Relaxed structures from a DFT study of these cases:
- an O vacancy with added Cl near the interface of amorphous Al2O3 on amorphous InGaZnO4
- an O vacancy near the interface of amorphous Al2O3 on amorphous InGaZnO4

They can include metastable forms and reference structures, such as a clean host or a free molecule. Learned potentials proposed many of the starting structures, and made any amorphous part.

A periodic cell (Al52ClGa20In20O157Zn20, charge +1), relaxed in r2SCAN:
270
Lattice="11 0 0 0 11 0 0 0 25.6374" pbc="T T T"
O 7.56 9.486 0.227
O 0.274 9.916 0.228
Ga 8.291 3.753 0.308
In 2.562 3.957 0.494
Zn 6.932 0.262 0.664
Zn 3.538 0.55 0.68
O 5.696 7.189 0.66
In 9.402 9.093 1.048
Ga 5.683 5.303 1.077
O 8.959 5.328 1.095
In 3.571 7.518 1.072
O 1.385 7.719 1.133
O 5.824 3.231 1.168
In 10.937 6.144 1.166
O 3.829 5.391 1.32
O 3.08 2.21 1.645
O 9.078 2.661 1.601
Zn 10.983 2.898 1.629
O 3.338 9.821 1.595
O 0.406 0.973 1.732
Zn 1.46 9.648 1.828
O 0.921 4.479 2.182
O 5.826 0.289 2.352
O 9.642 7.547 2.536
O 8.795 10.602 2.461
Ga 5.787 2.122 2.565
O 6.392 5.56 2.863
Zn 8.445 5.819 2.95
Ga 10.368 0.309 3.078
O 4.295 7.71 3.086
Ga 2.847 2.03 3.438
Zn 8.85 2.887 3.497
O 0.403 9.738 3.493
In 4.27 9.889 3.485
O 1.051 6.723 3.721
O 7.152 2.107 3.816
O 4.598 2.693 3.894
Zn 4.99 4.7 3.967
Ga 1.341 4.882 3.971
Ga 10.734 7.992 3.966
In 7.372 10.922 4.108
O 2.916 0.376 4.185
O 9.364 4.553 4.257
Zn 2.871 7.133 4.264
In 6.028 7.331 4.282
O 1.64 3.021 4.357
O 10.105 1.473 4.48
O 6.017 9.398 4.478
O 3.213 5.203 4.566
O 7.929 6.902 4.982
Zn 1.595 10.197 5.034
O 2.957 8.845 5.129
Ga 5.754 2.435 5.483
O 6.184 4.251 5.532
O 8.754 10.06 5.466
Zn 0.134 2.956 5.636
O 10.66 8.145 5.771
O 6.641 0.914 5.939
O 0.865 4.911 5.915
In 8.277 5.004 5.949
O 5.076 6.84 6.134
In 2.82 4.06 6.373
In 9.766 0.539 6.46
O 4.186 2.348 6.587
In 8.662 8.236 6.562
Zn 0.306 6.554 6.719
O 0.818 10.76 6.728
In 3.886 8.311 6.922
O 9.764 2.619 7.033
Zn 2.787 0.942 7.058
O 1.539 2.509 7.141
O 4.168 10.426 7.293
Zn 5.661 5.4 7.368
O 9.414 6.32 7.369
O 1.75 7.709 7.613
In 6.393 10.82 7.642
O 7.451 4.439 7.796
O 7.058 8.812 7.796
Ga 0.82 9.317 7.897
O 4.011 4.521 8.041
O 8.467 0.418 8.151
In 8.118 2.563 8.498
Ga 4.448 2.724 8.537
O 6.109 1.878 8.623
In 0.28 3.021 8.734
O 10.141 9.084 8.669
Zn 8.565 5.542 8.999
O 4.207 8.352 9.034
O 3.354 1.196 9.145
Ga 3.903 10.26 9.19
O 5.961 6.117 9.277
O 1.983 9.8 9.34
O 10.975 1.161 9.63
O 9.5 3.84 9.613
Zn 2.298 7.683 9.576
In 6.312 8.155 9.648
O 5.725 10.384 9.804
O 1.701 3.829 10.011
In 9.39 10.936 10.002
Zn 1.674 0.524 10.155
O 8.357 7.064 10.233
Ga 10.015 7.921 10.156
Ga 4.732 5.283 10.338
O 4.589 3.421 10.373
O 0.553 6.995 10.4
Zn 6.186 1.254 10.503
O 8.126 1.554 10.583
O 3.229 6.423 10.74
Ga 2.942 2.96 11.154
O 9.785 9.377 11.348
In 1.366 5.374 11.477
In 9.298 2.967 11.632
O 2.211 1.397 11.761
Zn 7.539 6.22 11.914
O 5.907 8.446 11.938
O 3.397 9.342 11.866
O 5.427 5.915 12.035
Ga 4.224 7.493 12.008
O 5.277 1.192 12.162
O 10.833 4.22 12.285
Zn 5.065 10.295 12.346
O 8.039 4.459 12.379
O 2.86 4.221 12.477
O 10.17 1.282 12.743
Ga 0.992 1.273 13.116
Ga 9.8 8.85 13.122
O 8.331 7.647 13.206
Ga 2.281 9.093 13.343
Ga 5.961 2.107 13.547
Zn 4.332 4.872 13.453
O 3.221 7.339 13.538
O 0.542 8.137 13.46
Ga 6.714 8.326 13.736
O 7.765 2.187 13.883
O 1.463 10.709 13.941
O 5.875 3.856 14.018
Al 0.02 4.066 14.009
O 6.364 10.096 14.005
Al 7.753 4.069 14.084
O 1.091 5.421 14.294
O 0.933 2.608 14.354
O 9.514 9.928 14.566
In 9.312 1.056 14.757
Al 0.679 7.027 14.849
O 9.46 3.93 14.853
O 7.425 5.561 15.084
O 3.122 9.246 15.106
O 5.706 7.577 15.201
Cl 4.802 1.292 15.315
O 4.054 5.689 15.315
Al 3.671 7.529 15.357
Al 6.302 10.737 15.622
O 10.155 7.223 15.675
Al 1.935 10.419 15.697
Al 2.176 5.099 15.83
Al 5.776 5.733 15.819
O 2.882 3.457 15.856
O 1.988 6.93 16.035
Al 1.281 2.508 16.143
Al 8.564 6.496 16.143
Al 9.794 8.994 16.081
O 7.834 0.293 16.229
O 8.137 8.306 16.318
O 2.126 0.994 16.357
O 10.437 1.881 16.402
O 0.455 9.624 16.384
O 0.571 4.247 16.535
Al 9.75 3.571 16.71
O 5.538 9.711 16.796
O 5.581 4.314 16.982
Al 6.504 8.213 16.995
O 7.947 2.82 17.199
Al 3.955 3.68 17.214
O 8.886 5.125 17.245
O 4.061 7.651 17.303
O 6.746 6.443 17.362
Al 7.221 4.345 17.669
O 2.716 10.151 17.68
Al 7.816 1.166 17.778
O 2.728 5.057 17.784
Al 4.186 9.309 17.865
O 4.12 2.219 18.132
O 1.44 2.511 18.134
Al 0.963 9.554 18.108
Al 2.55 1.042 18.198
Al 2.729 6.832 18.208
Al 1.058 4.277 18.471
O 6.368 0.56 18.621
O 10.182 3.445 18.574
O 1.384 7.921 18.571
O 10.165 9.071 18.559
O 9.254 0.792 18.753
Al 10.811 1.774 18.782
O 0.112 5.732 18.831
O 6.761 8.521 18.754
O 0.823 0.172 18.87
Al 9.434 5.027 19.234
Al 7.216 6.805 19.196
O 8.949 6.823 19.348
Al 10.698 7.413 19.273
O 7.444 4.75 19.371
Al 5.051 1.543 19.524
O 4.532 9.333 19.637
Al 9.441 10.276 19.663
Al 6.341 9.988 19.823
O 3.303 0.812 19.895
O 3.443 6.712 19.864
O 1.838 4.232 20.255
O 5.932 6.392 20.355
O 0.401 1.876 20.525
O 5.976 2.807 20.478
O 7.954 10.209 20.529
Al 4.812 7.747 20.72
Al 0.944 0.156 20.762
Al 6.132 4.627 20.809
O 5.538 0.362 20.898
O 2.03 9.715 20.852
O 9.762 4.711 20.961
Al 2.914 5.459 20.981
O 0.084 7.451 21
Al 3.723 10.416 20.978
O 10.404 10.342 21.099
Al 1.294 3.026 21.443
O 6.171 8.782 21.46
O 4.341 4.571 21.604
Al 6.581 1.658 21.836
Al 0.048 5.77 21.829
Al 1.636 8.141 21.771
O 3.6 8.233 21.989
O 1.828 6.265 22.12
Al 7.56 9.616 22.152
O 8.247 2.341 22.256
O 7.171 4.862 22.311
Al 8.848 4.192 22.399
O 2.677 2.442 22.467
O 0.99 0.405 22.567
O 0.463 3.995 22.634
O 3.842 10.912 22.773
Al 4.113 3.38 22.907
Al 10.578 10.213 22.892
O 6.962 0.104 23.023
O 9.028 9.07 23.005
O 5.587 2.413 23.13
O 9.783 5.932 23.112
Al 2.454 0.856 23.31
O 0.728 8.809 23.275
O 5.006 6.424 23.604
Al 4.134 7.898 23.624
Al 6.564 5.761 23.721
Al 9.267 7.455 23.776
Al 5.326 10.822 23.754
Al 8.695 1.725 23.876
O 9.979 0.527 24.196
O 9.309 3.542 24.198
O 7.567 7.162 24.203
O 5.348 9.113 24.248
Al 0.094 3.95 24.323
O 4.031 3.483 24.676
O 2.819 8.049 24.758
O 2.142 0.555 24.975
Al 5.693 2.656 25.015
Al 1.035 8.384 25.014
O 6.684 4.607 25.1
O 5.183 0.816 25.233
O 7.489 1.962 25.18
O 0.986 5.163 25.214
O 10.249 7.664 25.246
Al 6.549 8.225 25.207
O 0.573 2.588 25.337
Al 0.432 0.752 25.496

A periodic cell (Al52ClGa20In20O157Zn20, charge +1), relaxed in r2SCAN:
270
Lattice="11 0 0 0 11 0 0 0 25.6374" pbc="T T T"
O 7.58 9.48 0.223
O 0.284 9.912 0.241
Ga 8.305 3.757 0.319
In 2.579 3.945 0.504
Zn 6.963 0.253 0.697
Zn 3.558 0.537 0.683
O 5.704 7.185 0.655
Ga 5.695 5.299 1.077
O 8.97 5.333 1.1
In 3.579 7.511 1.08
O 1.397 7.717 1.139
In 9.416 9.088 1.051
O 5.852 3.226 1.179
In 10.953 6.141 1.175
O 3.842 5.382 1.328
O 9.094 2.663 1.608
Zn 10.998 2.891 1.645
O 3.342 9.816 1.607
O 0.411 0.966 1.744
O 3.09 2.196 1.652
Zn 1.465 9.643 1.845
O 0.935 4.473 2.185
O 5.826 0.287 2.364
O 8.783 10.61 2.45
O 9.642 7.548 2.536
Ga 5.788 2.12 2.579
O 6.387 5.555 2.865
Zn 8.441 5.822 2.953
Ga 10.358 0.304 3.082
O 4.28 7.697 3.095
Ga 2.834 2.02 3.446
Zn 8.85 2.882 3.503
O 0.393 9.732 3.499
In 4.255 9.879 3.505
O 1.035 6.71 3.726
O 7.153 2.106 3.829
O 4.585 2.686 3.899
Zn 4.965 4.698 3.955
Ga 1.326 4.867 3.983
Ga 10.727 7.987 3.973
In 7.355 10.924 4.114
O 2.903 0.367 4.197
O 9.361 4.554 4.251
Zn 2.858 7.117 4.275
In 6.015 7.321 4.285
O 1.616 3.003 4.359
O 10.094 1.467 4.484
O 6.009 9.387 4.477
O 3.193 5.186 4.584
O 7.915 6.889 4.977
Zn 1.579 10.192 5.049
O 2.931 8.831 5.136
Ga 5.715 2.44 5.5
O 6.154 4.254 5.525
O 8.741 10.059 5.457
Zn 0.128 2.938 5.657
O 10.636 8.138 5.777
O 6.58 0.905 5.94
O 0.846 4.902 5.922
In 8.27 4.984 5.942
O 5.038 6.83 6.121
In 2.792 4.068 6.413
In 9.74 0.541 6.463
O 4.154 2.366 6.612
In 8.634 8.231 6.553
Zn 0.267 6.538 6.721
O 0.789 10.751 6.739
In 3.856 8.292 6.936
O 9.732 2.621 7.032
Zn 2.755 0.936 7.074
O 1.509 2.515 7.172
Zn 5.651 5.381 7.331
O 4.125 10.397 7.303
O 9.381 6.308 7.364
O 1.706 7.686 7.616
In 6.338 10.816 7.646
O 7.426 4.411 7.772
O 7.022 8.808 7.768
Ga 0.781 9.301 7.903
O 8.42 0.414 8.131
O 4 4.529 8.091
In 8.074 2.546 8.508
Ga 4.398 2.699 8.58
O 6.063 1.878 8.663
O 10.099 9.072 8.676
In 0.226 3.048 8.759
Zn 8.53 5.516 8.986
O 3.307 1.16 9.114
O 4.165 8.32 9.051
O 5.932 6.109 9.223
Ga 3.856 10.22 9.214
O 1.932 9.766 9.354
O 10.913 1.168 9.63
O 9.426 3.818 9.632
Zn 2.199 7.599 9.563
In 6.292 8.14 9.617
O 5.692 10.369 9.777
O 1.611 3.959 9.991
In 9.347 10.903 9.973
Zn 1.625 0.52 10.112
Ga 4.619 5.284 10.193
O 8.297 7.053 10.199
Ga 9.946 7.923 10.184
O 4.47 3.421 10.406
O 0.457 6.968 10.434
Zn 6.128 1.203 10.531
O 8.07 1.491 10.585
O 3.159 6.396 10.717
Ga 2.779 3.047 11.147
O 9.694 9.378 11.353
In 9.263 2.828 11.649
In 1.125 5.378 11.644
O 2.164 1.419 11.691
Zn 7.515 6.166 11.845
O 5.398 5.904 11.937
Ga 4.182 7.524 11.883
O 5.884 8.437 11.891
O 3.409 9.379 11.858
O 5.283 1.179 12.23
O 10.952 3.719 12.298
O 8.103 4.45 12.36
O 2.694 4.216 12.548
Zn 5.079 10.281 12.471
O 10.127 1.093 12.793
Ga 0.962 1.266 13.054
O 8.342 7.607 13.167
Ga 9.731 8.927 13.157
Zn 4.215 4.976 13.264
Ga 2.256 9.09 13.315
O 3.215 7.3 13.425
O 0.487 8.301 13.513
Ga 5.95 2.152 13.582
Ga 6.677 8.184 13.646
O 0.505 5.664 13.745
O 7.743 2.208 13.845
O 1.584 10.759 13.906
O 6.466 9.959 14.046
Al 0.087 3.998 14.085
O 5.837 3.977 14.053
Al 7.878 4.049 14.051
O 0.985 2.497 14.377
O 9.428 9.945 14.652
In 9.381 1.138 14.802
Al 0.515 7.035 14.783
O 9.478 3.71 14.853
O 7.536 5.53 15.036
O 5.666 7.373 15.105
O 3.136 9.184 15.078
O 3.993 5.614 15.248
Al 3.626 7.443 15.225
Cl 5.027 1.19 15.364
Al 5.76 5.379 15.387
Al 2.006 10.438 15.639
Al 6.962 10.085 15.72
O 1.938 6.831 15.786
O 10.065 7.332 15.796
O 2.982 3.42 15.905
Al 1.369 2.503 16.135
O 0.632 4.279 16.12
Al 2.357 5.077 16.08
Al 8.486 6.544 16.196
O 7.893 8.471 16.233
Al 9.799 9.087 16.221
O 8.052 0.278 16.329
O 0.511 9.687 16.341
O 2.225 0.99 16.368
O 10.549 1.883 16.533
Al 4.443 2.968 16.666
Al 9.832 3.586 16.701
O 5.593 9.633 16.742
O 5.705 4.18 16.778
Al 6.215 7.951 17.001
O 8.012 2.833 17.238
O 8.985 5.13 17.203
O 4.127 7.634 17.323
O 6.899 6.344 17.374
Al 7.284 4.404 17.607
O 2.773 10.149 17.688
Al 7.867 1.191 17.831
Al 4.255 9.348 17.843
O 2.543 5.223 17.855
Al 1.03 9.591 18.043
O 4.247 2.027 18.079
O 1.535 2.584 18.106
Al 2.606 1.046 18.209
Al 2.792 6.885 18.335
O 10.143 9.108 18.412
O 10.313 3.507 18.533
O 1.403 7.957 18.536
O 6.443 0.504 18.645
Al 10.873 1.795 18.677
Al 1.177 4.308 18.665
O 6.67 8.414 18.739
O 0.872 0.191 18.83
O 9.301 0.85 18.815
O 0.144 5.742 18.882
Al 9.479 5.037 19.217
Al 7.256 6.769 19.218
Al 10.732 7.428 19.244
O 7.492 4.742 19.348
O 8.989 6.85 19.328
Al 5.113 1.486 19.55
O 4.551 9.344 19.639
Al 9.484 10.296 19.63
Al 6.375 9.933 19.801
O 3.322 0.837 19.939
O 3.48 6.732 19.956
O 1.891 4.241 20.361
O 5.964 6.356 20.375
O 0.46 1.9 20.466
O 6.017 2.78 20.482
O 8.003 10.115 20.483
Al 0.989 0.182 20.727
Al 4.87 7.745 20.748
Al 6.174 4.597 20.813
O 2.055 9.726 20.847
O 5.587 0.327 20.912
O 9.786 4.718 20.95
O 0.129 7.477 20.975
Al 3.749 10.408 20.992
Al 2.968 5.468 21.076
O 10.456 10.337 21.058
Al 1.305 2.994 21.492
O 6.215 8.758 21.466
O 4.389 4.549 21.644
Al 6.624 1.642 21.85
Al 0.068 5.789 21.815
Al 1.665 8.165 21.778
O 3.636 8.272 22.002
Al 7.603 9.604 22.136
O 1.841 6.288 22.161
O 8.287 2.334 22.266
O 7.207 4.844 22.318
Al 8.894 4.194 22.403
O 1.007 0.443 22.537
O 2.695 2.445 22.514
O 0.445 3.979 22.646
O 3.871 10.92 22.783
Al 4.15 3.353 22.932
Al 10.611 10.227 22.867
O 7.006 0.089 23.015
O 9.071 9.072 22.99
O 5.618 2.38 23.143
O 9.801 5.947 23.093
Al 2.471 0.843 23.319
O 0.765 8.84 23.277
O 5.032 6.44 23.584
Al 4.157 7.914 23.636
Al 6.585 5.758 23.715
Al 9.287 7.461 23.775
Al 5.363 10.83 23.757
Al 8.727 1.727 23.89
O 10.013 0.527 24.191
O 9.327 3.548 24.217
O 7.587 7.164 24.199
Al 0.113 3.941 24.343
O 5.372 9.122 24.255
O 4.068 3.472 24.696
O 2.837 8.048 24.766
O 2.153 0.531 24.978
Al 5.723 2.64 25.034
Al 1.051 8.39 25.018
O 6.698 4.608 25.103
O 5.212 0.806 25.248
O 7.515 1.954 25.189
O 1.006 5.157 25.223
O 10.273 7.662 25.239
Al 6.566 8.222 25.208
O 0.597 2.579 25.351
Al 0.448 0.743 25.51

A periodic cell (Al52ClGa20In20O157Zn20, net moment 1 μB), relaxed in r2SCAN:
270
Lattice="11 0 0 0 11 0 0 0 25.6374" pbc="T T T"
O 7.58 9.493 0.207
O 0.29 9.924 0.222
Ga 8.291 3.769 0.315
In 2.564 3.952 0.497
O 5.691 7.182 0.623
Zn 6.981 0.271 0.697
Zn 3.565 0.546 0.694
In 9.418 9.098 1.044
Ga 5.684 5.301 1.075
O 8.958 5.346 1.087
In 3.571 7.518 1.075
O 1.39 7.728 1.129
O 5.846 3.238 1.163
In 10.947 6.152 1.191
O 3.831 5.392 1.301
O 3.089 2.21 1.639
O 9.085 2.67 1.589
Zn 10.986 2.897 1.643
O 3.345 9.811 1.583
O 0.412 0.975 1.731
Zn 1.467 9.653 1.839
O 0.935 4.471 2.171
O 5.817 0.293 2.335
O 8.782 10.632 2.412
O 9.637 7.558 2.526
Ga 5.785 2.127 2.563
O 6.383 5.554 2.851
Zn 8.437 5.831 2.954
Ga 10.358 0.308 3.069
O 4.284 7.696 3.079
Ga 2.832 2.027 3.434
Zn 8.85 2.886 3.495
O 0.387 9.736 3.483
In 4.261 9.876 3.488
O 1.028 6.714 3.686
O 7.156 2.104 3.798
O 4.583 2.689 3.88
Zn 4.973 4.702 3.968
Ga 1.319 4.872 3.971
Ga 10.722 7.99 3.971
O 2.894 0.359 4.148
In 7.362 10.923 4.09
O 9.371 4.558 4.233
Zn 2.851 7.12 4.254
In 6.02 7.319 4.284
O 1.616 3.006 4.351
O 6.018 9.383 4.448
O 10.095 1.476 4.46
O 3.189 5.194 4.557
O 7.931 6.884 4.957
Zn 1.587 10.193 5.031
O 2.939 8.831 5.118
O 8.757 10.047 5.421
Ga 5.704 2.426 5.485
O 6.162 4.233 5.516
Zn 0.116 2.954 5.649
O 10.659 8.137 5.774
O 6.562 0.881 5.891
O 0.84 4.91 5.895
In 8.275 4.981 5.936
O 5.057 6.82 6.121
In 9.757 0.533 6.434
In 2.784 4.065 6.385
In 8.647 8.229 6.546
O 4.127 2.337 6.571
Zn 0.274 6.533 6.735
O 0.817 10.754 6.731
In 3.851 8.274 6.924
O 9.723 2.618 7.007
Zn 2.724 0.929 7.076
O 1.493 2.524 7.163
Zn 5.647 5.379 7.35
O 4.128 10.391 7.299
O 9.387 6.305 7.364
O 1.728 7.672 7.614
In 6.33 10.797 7.604
O 7.42 4.424 7.772
O 7.024 8.803 7.764
Ga 0.797 9.286 7.882
O 3.995 4.512 8.044
O 8.414 0.403 8.094
In 8.083 2.543 8.456
Ga 4.396 2.704 8.524
O 6.063 1.855 8.566
O 10.109 9.046 8.644
In 0.248 3.043 8.774
Zn 8.533 5.513 8.988
O 4.171 8.309 9.04
O 3.305 1.173 9.12
Ga 3.845 10.213 9.197
O 5.938 6.088 9.261
O 1.932 9.771 9.345
O 9.43 3.806 9.607
Zn 2.248 7.606 9.576
In 6.301 8.123 9.612
O 10.902 1.172 9.661
O 5.657 10.356 9.833
In 9.336 10.875 9.923
O 1.715 3.874 9.99
Zn 1.615 0.517 10.125
Ga 9.988 7.883 10.146
O 8.324 7.035 10.224
Ga 4.69 5.256 10.302
Zn 6.123 1.244 10.428
O 4.572 3.386 10.367
O 0.504 6.926 10.405
O 8.06 1.48 10.562
O 3.202 6.385 10.755
Ga 2.902 2.968 11.148
O 9.741 9.354 11.312
In 9.242 2.83 11.608
In 1.28 5.327 11.573
O 2.197 1.381 11.724
O 3.407 9.336 11.822
Zn 7.529 6.189 11.894
O 5.915 8.415 11.942
O 5.432 5.886 12.008
Ga 4.219 7.475 11.965
O 5.258 1.161 12.121
O 10.951 3.742 12.181
Zn 5.117 10.256 12.196
O 8.115 4.45 12.389
O 2.869 4.183 12.511
O 10.152 1.139 12.806
Ga 0.98 1.297 13.081
Ga 9.795 8.899 13.092
O 8.35 7.641 13.221
Ga 2.323 9.152 13.323
Ga 6.032 2.107 13.401
Zn 4.345 4.888 13.431
O 0.576 8.288 13.401
O 3.271 7.356 13.519
O 0.719 5.564 13.704
Ga 6.718 8.314 13.715
O 7.79 2.163 13.872
Al 0.011 3.996 13.925
O 5.881 3.811 13.983
O 6.403 10.094 13.999
O 1.548 10.775 13.952
Al 7.776 4.048 14.072
O 0.979 2.596 14.368
Al 0.687 7 14.617
O 9.495 9.907 14.591
In 9.364 1.042 14.787
O 9.472 3.894 14.842
O 7.445 5.554 15.055
O 3.137 9.249 15.12
Cl 4.805 1.227 15.213
O 5.751 7.578 15.226
Al 3.653 7.516 15.329
O 4.109 5.685 15.351
O 10.231 7.227 15.567
Al 6.385 10.684 15.621
Al 1.955 10.439 15.692
Al 5.814 5.737 15.835
O 1.969 6.832 15.774
O 2.966 3.459 15.881
Al 8.686 6.463 15.994
Al 1.323 2.537 16.141
Al 2.363 5.112 16.11
Al 9.853 8.951 16.052
O 7.867 0.316 16.245
O 2.171 1.014 16.369
O 10.496 1.898 16.446
O 0.639 4.292 16.371
O 8.207 8.211 16.362
O 0.471 9.657 16.4
Al 4.411 3.042 16.688
Al 9.817 3.605 16.689
O 5.726 4.154 16.815
O 5.59 9.689 16.799
Al 6.549 8.161 16.988
O 8.029 2.827 17.224
O 8.92 5.167 17.197
O 3.981 7.667 17.302
O 6.632 6.374 17.41
Al 7.29 4.366 17.637
O 2.744 10.167 17.702
Al 7.875 1.178 17.801
O 2.579 5.231 17.88
Al 4.214 9.314 17.853
O 4.233 2.01 18.038
O 1.499 2.568 18.132
Al 0.982 9.578 18.119
Al 2.573 1.04 18.213
Al 2.764 6.895 18.368
O 10.248 3.497 18.543
O 6.445 0.538 18.64
Al 1.12 4.335 18.552
O 1.385 7.944 18.583
O 10.191 9.092 18.595
Al 10.859 1.811 18.745
O 6.781 8.493 18.747
O 9.306 0.82 18.776
O 0.862 0.208 18.864
O 0.093 5.756 18.863
Al 7.217 6.78 19.2
Al 9.455 5.042 19.26
Al 10.694 7.433 19.298
O 7.475 4.737 19.355
O 8.944 6.829 19.388
Al 5.097 1.493 19.536
O 4.564 9.332 19.634
Al 9.472 10.303 19.681
Al 6.379 9.962 19.82
O 3.325 0.84 19.929
O 3.475 6.754 19.978
O 1.844 4.274 20.32
O 5.95 6.375 20.371
O 0.427 1.91 20.51
O 5.996 2.788 20.47
O 7.985 10.201 20.533
Al 0.971 0.192 20.762
Al 6.149 4.609 20.808
Al 4.862 7.753 20.775
O 2.035 9.732 20.841
O 5.572 0.335 20.903
O 9.789 4.697 20.975
O 0.113 7.456 21.019
Al 3.739 10.404 20.994
Al 2.945 5.468 21.055
O 10.432 10.378 21.112
Al 1.304 3.034 21.473
O 6.222 8.768 21.463
O 4.369 4.551 21.616
Al 6.609 1.647 21.843
Al 0.077 5.776 21.849
Al 1.655 8.17 21.788
O 3.633 8.327 22.005
O 1.859 6.301 22.173
Al 7.594 9.621 22.161
O 8.268 2.342 22.259
O 7.186 4.856 22.307
Al 8.865 4.201 22.411
O 2.691 2.456 22.483
O 1.016 0.439 22.565
O 0.487 4.016 22.659
O 3.869 10.941 22.78
Al 4.139 3.367 22.917
Al 10.605 10.239 22.902
O 6.986 0.104 23.024
O 9.061 9.08 23.007
O 5.608 2.4 23.129
O 9.788 5.942 23.107
Al 2.478 0.871 23.324
O 0.758 8.845 23.28
O 5.02 6.457 23.521
Al 4.148 7.929 23.634
Al 6.568 5.773 23.705
Al 9.277 7.463 23.779
Al 5.35 10.841 23.766
Al 8.718 1.739 23.884
O 10.002 0.542 24.195
O 9.323 3.552 24.198
O 7.572 7.174 24.188
Al 0.104 3.962 24.345
O 5.364 9.131 24.252
O 4.052 3.485 24.678
O 2.829 8.048 24.757
O 2.163 0.562 24.983
Al 5.712 2.656 25.022
Al 1.046 8.392 25.019
O 6.683 4.616 25.081
O 5.204 0.827 25.24
O 7.506 1.969 25.177
O 0.991 5.179 25.224
O 10.266 7.67 25.237
Al 6.564 8.235 25.206
O 0.591 2.595 25.34
Al 0.455 0.759 25.508
